Relaxed structures: amorphous Al73La27 oxynitride with 17% N

A learned potential made each cell by melting and quenching, and DFT then relaxed it at 0 K.

A cell of the glass, with its volume free (Al31La11N10O48), relaxed in r2SCAN+rVV10:
100
Lattice="10.9837 0 0 0 10.9837 0 0 0 10.9837" pbc="T T T"
O 2.743 6.158 0.104
Al 9.072 9.183 0.127
Al 10.133 1.568 0.257
O 2.143 9.299 0.373
O 6.566 6.765 0.463
O 10.927 5.58 0.596
N 6.865 1.704 0.713
O 5.225 4.07 0.71
O 7.509 9.552 0.918
O 4.821 9.233 1.178
Al 6.342 8.302 1.284
O 10.251 8.744 1.302
Al 1.682 10.786 1.26
La 1.187 7.334 1.423
La 3.489 2.92 1.728
O 8.263 4.295 1.682
O 3.248 0.481 1.819
Al 7.894 2.53 2.016
N 9.669 1.915 2.06
Al 4.282 10.257 2.562
La 6.318 5.157 2.662
O 0.942 10.434 2.826
La 9.598 10.584 2.776
O 6.526 7.743 2.929
O 3.981 5.265 3.006
La 10.288 3.906 3.389
O 5.771 10.805 3.401
O 1.248 6.049 3.536
O 9.405 6.756 3.538
O 3.22 9.154 3.483
N 6.925 2.895 3.619
O 1.937 3.348 3.595
O 4.116 1.974 3.942
Al 5.779 1.536 4.005
Al 2.569 4.964 3.992
Al 7.912 7.552 4.069
Al 1.716 9.784 4.287
Al 10.906 6.799 4.486
La 4.528 7.49 4.584
N 8.314 9.253 4.626
Al 2.562 1.945 4.796
O 6.918 6.301 4.923
Al 6.768 10.237 4.862
O 9.251 2.653 5.123
N 0.505 8.472 5.077
O 10.312 10.929 5.1
O 2.464 0.105 5.319
O 6.777 0.985 5.464
Al 7.515 2.719 5.547
O 0.916 2.134 5.573
O 3.303 5.222 5.592
O 10.542 5.461 5.55
O 5.705 9.13 5.638
Al 9.866 9.328 5.624
Al 10.314 1.472 5.855
O 3.057 7.928 6.215
O 3.192 2.655 6.379
N 6.107 4.001 6.533
Al 6.554 5.868 6.58
Al 4.23 4.034 6.668
Al 1.385 8.132 6.756
Al 3.142 6.306 7.113
O 5.015 6.618 7.081
Al 2.78 10.877 7.083
Al 1.57 2.587 7.167
Al 0.027 5.373 7.218
O 9.798 8.764 7.3
O 8.225 2.837 7.514
O 4.454 10.87 7.543
O 10.208 1.167 7.602
O 7.498 6.955 7.611
O 1.636 9.654 7.605
N 1.381 6.54 7.669
N 0.364 3.691 7.853
La 5.857 8.813 7.877
O 2.013 1.184 8.206
Al 6.714 3.361 8.15
O 3.584 4.811 8.159
Al 9.079 7.415 8.189
Al 9.812 2.761 8.346
O 9.795 5.836 8.458
Al 5.057 0.621 8.998
La 10.888 10.431 8.963
O 5.578 2.294 9.068
O 6.41 10.63 9.504
O 6.913 4.311 9.63
O 4.388 8.289 9.585
La 1.326 4.805 9.835
O 8.994 8.048 9.818
Al 2.321 1.379 9.984
O 3.721 0.218 10.113
O 9.796 2.926 10.101
La 4.75 5.948 10.089
O 2.732 2.984 10.491
N 9.218 -0.001 10.644
Al 6.186 3.009 10.675
La 8.783 5.519 10.734
Al 3.764 9.46 10.706
Al 7.391 0.163 10.889
N 0.885 0.854 10.976

A cell of the glass, with its volume free (Al30La12N10O48), relaxed in r2SCAN+rVV10:
100
Lattice="10.9516 0 0 0 10.9516 0 0 0 10.9516" pbc="T T T"
O 3.372 2.797 0.237
O 0 9.103 0.215
O 0.814 3.484 0.34
Al 10.339 7.461 0.355
Al 8.344 1.303 0.468
La 7.239 6.125 0.504
Al 7.19 9.529 0.546
O 0.691 0.586 0.617
Al 10.725 2.059 0.552
O 9.296 4.804 0.596
La 2.502 8.842 0.702
O 5.438 9.82 0.72
N 4.485 7.19 0.773
O 5.804 4.161 0.966
O 8.61 10.537 1.062
Al 10.473 10.397 1.318
La 4.257 0.796 1.368
Al 2.23 3.398 1.426
N 7.291 8.055 1.637
N 9.365 2.159 1.857
O 10.168 7.319 2.143
Al 5.495 8.336 2.108
Al 9.445 4.006 2.189
Al 3.58 6.357 2.21
O 3.007 4.658 2.305
O 1.984 7.125 2.291
O 1.936 2.094 2.608
Al 6.288 3.587 2.562
N 2.973 10.26 2.626
O 6.086 1.867 2.765
O 0.034 4.648 2.83
O 7.856 4.443 2.886
Al 0.542 6.363 2.857
N 10.755 10.638 3.071
Al 1.562 0.315 3.261
O 5.944 9.854 3.304
Al 9.62 1.097 3.49
N 4.682 7.26 3.483
La 8.723 8.819 3.511
Al 6.522 0.512 3.837
O 5.692 4.432 4.017
N 8.225 0.304 4.417
O 10.319 2.387 4.499
La 1.576 3.441 4.496
Al 7.349 5.125 4.6
O 8.589 6.376 4.647
Al 4.864 5.931 4.713
O 0.781 6.363 4.711
La 4.076 9.541 4.758
O 1.919 0.798 4.957
O 3.316 5.162 5.068
O 5.531 0.765 5.284
Al 10.102 6.565 5.446
O 10.073 8.427 5.472
O 7.767 3.745 5.685
Al 9.38 3.019 5.803
Al 2.229 6.281 5.807
O 10.238 4.579 6.092
N 6.122 5.992 6.089
La 5.428 2.825 6.215
O 2.952 7.797 6.172
Al 2.37 0.963 6.622
O 3.216 2.55 6.581
La 7.8 10.832 6.7
O 5.562 9.111 6.951
O 9.25 1.931 7.17
O 1.782 5.296 7.218
Al 10.49 8.513 7.155
O 3.153 10.428 7.19
O 10.269 6.735 7.296
Al 6.052 7.47 7.265
O 7.801 7.76 7.545
Al 0.1 5.186 7.555
Al 2.711 8.737 7.616
La 7.956 5.41 7.659
O 6.339 1.186 7.94
O 1.292 1.513 7.911
O 1.028 8.885 7.92
O 9.522 9.608 8.152
La 2.416 3.445 8.718
Al 9.423 2.704 8.77
O 7.778 3.479 8.94
N 10.573 4.152 8.89
O 5.897 6.694 8.975
Al 8.389 8.524 8.999
O 5.026 3.17 9.141
O 3.538 8.177 9.071
La 4.982 10.297 9.067
Al 6.534 2.299 9.292
La 0.525 10.852 9.283
O 7.229 9.552 9.737
O 3.616 5.217 9.925
Al 4.348 6.818 9.902
N 9.639 1.531 10.103
O 8.96 7.341 10.156
O 3.11 10.768 10.301
Al 10.767 4.824 10.572
Al 4.585 3.959 10.681
O 0.587 6.351 10.745
O 6.701 1.438 10.807

A cell of the glass, with its volume free (Al31La11N10O48), relaxed in r2SCAN+rVV10:
100
Lattice="10.8995 0 0 0 10.8995 0 0 0 10.8995" pbc="T T T"
O 4.968 6.679 0.138
La 4.255 3.694 0.17
Al 4.261 0.287 0.404
La 0.177 8.146 0.49
Al 1.452 2.224 0.587
O 7.038 8.526 0.597
Al 7.399 1.361 0.666
O 3.947 9.375 0.756
O 1.755 3.977 0.895
N 8.857 0.218 1.092
O 3.156 1.479 1.095
O 7.576 3.049 1.051
N 5.883 0.554 1.211
Al 6.213 7.088 1.301
O 10.383 5.815 1.615
O 7.551 5.962 1.602
Al 8.12 9.488 1.584
O 0.728 1.2 1.863
Al 1.08 5.071 2.115
O 9.315 8.25 2.141
O 4.726 4.545 2.174
Al 10.008 0.864 2.391
Al 8.972 6.451 2.589
Al 3.955 8.863 2.566
N 2.185 6.388 2.718
N 5.113 7.409 2.743
O 2.21 9.095 2.903
Al 6.069 0.083 3.008
Al 3.944 5.905 3.039
La 6.645 3.541 3.143
O 7.276 9.609 3.121
La 2.557 0.602 3.298
O 9.399 2.244 3.34
O 0.771 4.013 3.505
O 10.022 10.433 3.524
O 9.06 5.1 3.84
Al 1.589 7.71 3.843
N 4.773 9.963 3.851
O 6.643 1.408 3.992
Al 10.073 3.687 4.034
Al 6.159 8.385 3.985
Al 9.25 8.862 3.981
O 8.036 7.344 4.054
O 3.864 2.172 4.517
O 10.757 7.922 4.463
O 3.99 5.332 4.72
O 1.205 1.19 5.01
O 6.733 4.968 4.995
Al 8.178 5.954 5.183
La 2.242 3.552 5.295
La 9.595 0.861 5.414
O 5.7 7.572 5.485
O 8.551 9.49 5.457
Al 5.362 5.837 5.647
O 2.105 7.953 5.555
O 10.081 3.388 5.777
La 5.351 1.136 6.006
Al 0.446 8.33 6.159
Al 1.583 0.389 6.528
N 7.643 0.877 6.83
La 4.024 8.619 6.757
N 0.325 10.04 6.794
Al 7.68 9.904 6.857
O 3.261 0.062 7.025
N 8.615 5.825 6.963
O 2.443 4.892 7.118
Al 9.554 4.245 7.197
O 5.944 9.775 7.159
N 5.383 5.502 7.426
O 1.53 1.808 7.547
O 10.815 7.352 7.503
O 4.204 2.685 7.721
Al 3.97 4.428 7.848
Al 7.1 5.089 7.997
O 8.144 3.521 8.117
Al 8.2 1.745 8.249
Al 9.021 7.266 8.303
N 8.573 9.144 8.297
Al 10.205 10.042 8.287
O 9.944 1.127 8.439
Al 3.178 1.416 8.478
O 10.748 3.987 8.475
La 1.271 5.878 8.822
Al 0.49 2.364 8.889
O 4.61 8.002 9.019
O 7.308 6.637 9.068
Al 5.381 6.192 9.305
O 3.655 5.194 9.42
La 6.445 9.634 9.512
O 4.295 0.461 9.561
O 6.26 4.551 9.743
O 7.836 1.116 9.846
O 2.151 2.277 9.775
O 9.93 6.729 9.846
O 10.681 10.101 10.005
O 2.082 7.559 10.336
Al 9.714 0.678 10.386
O 10.673 2.179 10.582
Al 3.744 7.926 10.583
La 8.556 4.792 10.684

A cell of the glass, with its volume free (Al30La11N9O48), relaxed in r2SCAN+rVV10:
98
Lattice="10.77 0 0 0 10.77 0 0 0 10.77" pbc="T T T"
O 9.121 9.556 0.123
O 2.922 1.006 0.212
La 5.247 1.26 0.274
Al 1.472 1.975 0.252
O 3.903 9.481 0.602
O 0.513 0.55 0.723
O 4.408 3.941 0.684
O 1.12 5.826 0.72
Al 0.451 4.244 0.852
O 3.562 6.836 1.039
N 1.128 8.715 0.993
Al 2.19 10.242 0.974
O 6.806 10.628 1.047
Al 4.832 8.058 1.169
O 9.493 4.447 1.264
Al 1.869 7.173 1.606
O 7.105 2.846 1.675
N 1.631 3.139 1.702
Al 3.331 3.675 2.12
La 7.397 6.066 2.237
Al 8.668 3.316 2.415
La 9.644 10.33 2.47
O 4.314 2.159 2.575
O 9.834 2.015 2.709
O 5.676 7.717 2.654
O 2.672 10.423 2.746
Al 5.883 3.017 2.894
O 8.695 7.983 2.964
Al 0.64 2.661 3.146
O 5.577 4.718 3.269
N 1.874 7.249 3.394
Al 3.31 1.058 3.574
O 3.004 4.257 3.776
Al 2.13 9.021 3.769
N 8.27 4.485 3.852
O 1.82 1.82 4.171
O 0.276 4.046 4.223
La 10.445 7.197 4.275
O 0.497 9.597 4.266
La 3.94 6.343 4.359
O 6.354 2.561 4.486
La 6.847 8.798 4.499
O 8.204 10.651 4.484
O 3.65 8.76 4.723
O 4.383 0.647 4.907
Al 6.552 4.399 4.959
Al 1.839 4.032 5.122
Al 9.453 3.988 5.19
O 6.483 6.243 5.265
O 9.448 2.305 5.651
Al 5.305 1.972 5.809
O 8.539 7.755 5.838
Al 8.343 0.962 5.882
O 2.065 5.631 5.861
Al 4.042 9.926 5.935
La 0.731 0.856 6.103
O 5.079 3.907 6.142
O 9.848 5.518 6.199
Al 7.875 6.151 6.419
O 1.324 3.166 6.583
O 7.652 4.288 6.561
O 5.672 9.568 6.566
N 6.791 1.407 6.868
Al 0.7 5.972 6.893
O 0.714 7.725 7.029
N 2.568 10.21 6.961
O 9.472 0.126 7.076
O 4.015 1.925 7.137
Al 4.413 3.546 7.737
Al 7.257 2.961 7.753
La 9.187 8.637 7.84
Al 1.745 8.897 7.919
Al 6.184 10.716 7.854
O 7.614 6.623 8.13
Al 3.172 0.737 8.155
Al 1.386 3.33 8.396
O 0.763 5.142 8.394
O 1.549 1.456 8.525
O 3.055 3.884 8.734
O 8.547 2.835 8.892
O 5.816 3.255 8.911
O 3.089 8.213 8.889
O 7.506 10.173 8.922
N 4.716 0.046 8.977
O 0.44 9.518 9.001
O 4.966 5.735 9.093
La 9.855 0.991 9.447
Al 6.412 6.705 9.408
La 9.341 4.995 9.531
La 2.679 6.008 9.672
O 9.865 7.248 9.734
Al 4.387 9.165 9.659
N 0.415 3.189 10.059
Al 5.531 4.462 10.225
N 5.968 8.212 10.351
Al 10.636 8.635 10.5
O 6.983 5.434 10.61
Al 7.345 9.537 10.587

A cell of the glass, with its volume free (Al31La11N10O48), relaxed in r2SCAN+rVV10:
100
Lattice="10.7841 0 0 0 10.7841 0 0 0 10.7841" pbc="T T T"
Al 2.059 0.094 0.105
O 10.626 8.173 0.128
O 10.642 4.767 0.238
N 3.367 1.403 0.296
O 5.265 10.045 0.825
Al 4.134 8.72 0.859
Al 8.912 0.93 1.106
O 5.48 3.174 1.195
La 1.445 6.321 1.217
Al 7.944 6.077 1.443
N 10.232 2.034 1.537
O 6.201 6.482 1.469
Al 10.102 3.829 1.633
Al 9.994 8.549 1.706
O 9.153 10.078 1.677
O 1.415 10.582 1.743
O 3.061 4.183 1.818
Al 3.535 2.359 1.865
N 8.373 4.387 1.965
O 8.598 7.56 2.099
O 7.497 1.25 2.235
O 3.546 7.938 2.297
Al 0.661 1.187 2.54
Al 6.16 2.414 2.589
La 6.993 9.439 2.585
O 0.343 4.638 2.842
O 0.449 7.942 2.821
O 2.035 2.251 2.986
O 4.639 1.647 3.141
La 4.604 5.957 3.264
Al 1.928 4.038 3.402
La 2.258 9.372 3.688
Al 8.439 4.131 3.772
O 2.39 5.735 3.838
Al 8.206 1.529 3.934
N 6.971 3.007 4.111
O 0.39 0.592 4.214
O 4.942 9.945 4.18
O 6.599 7.58 4.406
O 9.454 2.676 4.476
Al 4.429 0.782 4.68
N 7.888 10.687 4.665
La 0.237 6.541 4.798
O 4.442 3.994 4.896
N 8.836 5.356 5.031
O 3.963 7.655 5.177
Al 5.413 8.605 5.216
O 2.802 0.621 5.338
Al 1.354 1.7 5.28
O 1.767 3.476 5.257
Al 5.846 3.115 5.509
Al 7.832 6.801 5.482
O 1.09 8.85 5.548
La 9.843 10.085 5.942
N 5.457 1.381 6.086
O 9.09 7.905 6.071
Al 6.861 0.188 6.171
Al 3.205 4.151 6.181
La 9.011 3.477 6.65
O 1.818 6.203 6.666
Al 3.417 6.991 6.687
O 6.121 9.364 6.654
O 0.51 1.385 6.88
O 6.61 3.771 6.991
O 4.243 5.48 6.963
O 6.986 6.426 7.002
O 8.065 0.752 7.354
O 3.574 3.037 7.492
La 2.206 10.038 7.473
Al 5.854 5.246 7.61
Al 4.692 1.716 7.752
N 3.81 8.233 7.972
O 10.362 5.434 8.176
Al 1.017 6.508 8.221
O 0.51 8.227 8.299
Al 5.516 8.96 8.309
O 3.872 0.346 8.527
La 8.64 7.269 8.564
Al 0.391 1.732 8.673
O 9.706 2.871 8.852
Al 7.849 0.112 9.003
O 9.03 9.58 8.972
O 6.158 10.407 9.142
O 1.375 3.129 9.16
O 6.49 7.821 9.234
O 5.472 2.159 9.326
Al 0.014 4.209 9.408
O 5.626 5.094 9.37
N 0.813 0.136 9.483
Al 3.134 7.6 9.548
N 2.079 6.117 9.642
Al 10.688 9.331 9.589
La 3.482 3.763 9.889
Al 4.85 0.567 10.173
O 8.095 1.153 10.37
La 7.225 3.428 10.411
O 7.861 5.916 10.425
Al 6.049 6.558 10.408
O 2.771 9.164 10.541
O 4.42 7.258 10.679

A cell of the glass, with its volume free (Al30La12N10O48), relaxed in r2SCAN+rVV10:
100
Lattice="10.9449 0 0 0 10.9449 0 0 0 10.9449" pbc="T T T"
O 6.983 1.575 0.104
O 9.535 2.232 0.214
O 7.597 4.466 0.177
O 4.202 10.466 0.174
Al 9.278 3.937 0.329
O 4.913 3.836 0.649
Al 5.386 9.055 0.719
O 2.551 2.217 0.84
O 5.947 7.316 0.791
N 1.19 9.397 0.884
La 0.332 0.932 1.034
O 9.429 7.711 0.996
La 0.466 6.27 1.22
Al 2.884 10.007 1.308
O 3.834 8.519 1.643
Al 6.67 0.858 1.693
Al 4.02 2.761 1.782
O 9.623 4.712 1.871
La 7.608 6.352 1.912
O 6.399 10.049 2.003
O 5.201 1.563 2.25
O 9.764 0.079 2.52
O 2.396 0.141 2.646
La 10.568 9.009 2.795
O 7.67 1.525 3.001
O 10.685 2.417 3.214
Al 10.374 4.151 3.332
Al 3.634 8.03 3.292
O 0.991 4.888 3.387
N 3.921 3.468 3.53
Al 9.314 1.321 3.619
O 3.648 6.412 3.789
Al 6.329 9.892 3.817
N 6.506 5.293 3.915
O 2.079 8.566 3.922
Al 4.634 5.053 4.118
N 10.136 7.137 4.118
O 4.908 8.906 4.078
Al 2.128 10.316 4.198
La 1.976 2.524 4.422
La 6.016 2.499 4.434
O 7.652 8.846 4.401
O 9.356 4.223 4.738
O 0.459 10.572 4.658
Al 7.843 5.11 5.144
O 5.945 0.146 5.152
La 1.166 6.429 5.202
O 3.03 0.355 5.292
Al 8.983 7.926 5.304
O 9.017 1.487 5.358
La 5.843 7.502 5.647
O 4.674 5.063 6.004
Al 9.154 3.056 6.134
O 2.02 4.021 6.132
O 8.055 6.573 6.113
Al 4.48 0.392 6.285
Al 0.153 10.177 6.321
O 7.582 3.839 6.404
N 4.602 2.235 6.632
N 9.667 9.098 6.589
Al 3.622 3.769 6.844
O 3.615 7.346 6.807
La 7.885 10.828 6.986
O 0.703 0.823 7.117
O 1.535 9.372 7.145
O 6.52 8.905 7.221
O 10.298 3.455 7.375
O 10.864 6.524 7.387
Al 4.388 5.954 7.568
Al 2.124 0.032 7.831
Al 3.075 8.669 7.77
N 3.879 10.353 7.779
Al 9.983 7.935 8.009
Al 10.722 1.924 8.222
Al 5.401 2.217 8.303
O 6.214 0.65 8.465
N 9.11 1.199 8.499
N 3.526 4.695 8.479
La 8.119 5.193 8.534
O 5.786 6.572 8.472
La 1.072 4.876 8.65
Al 6.689 8.136 8.781
O 6.34 3.502 9.041
N 8.423 7.649 9.097
O 1.135 2.506 9.28
O 2.715 8.171 9.406
Al 4.877 10.742 9.385
O 4.151 1.641 9.458
O 10.805 8.626 9.455
O 1.798 0.06 9.616
O 5.883 9.238 9.905
Al 2.551 1.792 10.073
O 10.09 4.971 10.131
Al 1.414 9.193 10.055
Al 8.538 1.011 10.189
Al 9.257 8.679 10.444
La 4.176 5.912 10.589
Al 6.355 3.251 10.773
O 1.982 5.611 10.836
O 8.924 10.36 10.809
